Relaxed point defects in SrAl8Ni7 (R3m)

Each is one defect in a periodic cell, named by the atoms that it adds and removes. Nearby atoms may have rearranged, and its site needn't be the most stable one. Unless it was free, the lattice is the bulk crystal's, which may come from another functional.

One interstitial He atom (Al24HeNi21Sr3), relaxed in r2SCAN with the lattice free:
49
Lattice="0 7.0097 0.0096 0 2.3145 -16.1185 -6.0959 -19.8388 16.0946" pbc="T T T"
Al -0.01 4.628 -13.876
Ni 0 4.636 -11.468
Al -2.031 -3.538 -10.681
Ni -2.031 -1.195 -9.862
Al -2.031 1.139 -9.014
Ni -2.031 -3.535 -8.209
Al -2.031 -1.19 -7.384
Ni -2.031 1.152 -6.524
Al -2.031 -3.519 -5.743
Al 0.001 6.996 -5.732
Ni -4.066 -4.68 -4.926
Ni -2.031 -1.179 -4.922
Al -4.062 -9.357 -4.013
Al -2.031 1.158 -3.993
Ni -4.061 -7.019 -3.347
Ni -2.031 -3.518 -3.338
Ni 0 7.001 -3.328
Al -4.071 -4.677 -2.486
Al -2.031 -1.187 -2.482
He -2.031 1.161 -0.505
Sr -6.053 -10.561 -0.025
Sr -4.104 -7.057 -0.02
Sr -2.031 -3.475 -0.012
Al -4.051 -11.706 2.223
Al -2.031 -1.171 2.24
Ni -6.095 -12.867 2.958
Ni -4.062 -9.362 2.963
Ni -2.031 -5.857 3
Al -6.09 -17.541 3.724
Al -4.067 -7.027 3.739
Al -2.031 -3.514 3.745
Ni -4.061 -11.698 4.632
Ni -2.031 -1.179 4.648
Al -6.094 -12.863 5.416
Al -4.063 -9.358 5.421
Ni -6.093 -17.534 6.236
Ni -4.064 -7.02 6.251
Al -6.095 -15.196 7.083
Al -4.062 -11.691 7.088
Ni -6.094 -12.86 7.895
Ni -4.063 -9.355 7.899
Al -6.094 -17.525 8.714
Al -4.063 -7.01 8.729
Ni -6.094 -15.183 9.571
Ni -4.063 -11.679 9.575
Al -4.062 -9.338 10.368
Ni -6.091 -17.509 11.178
Al -6.095 -15.176 12.101
Al -6.086 -17.506 13.618
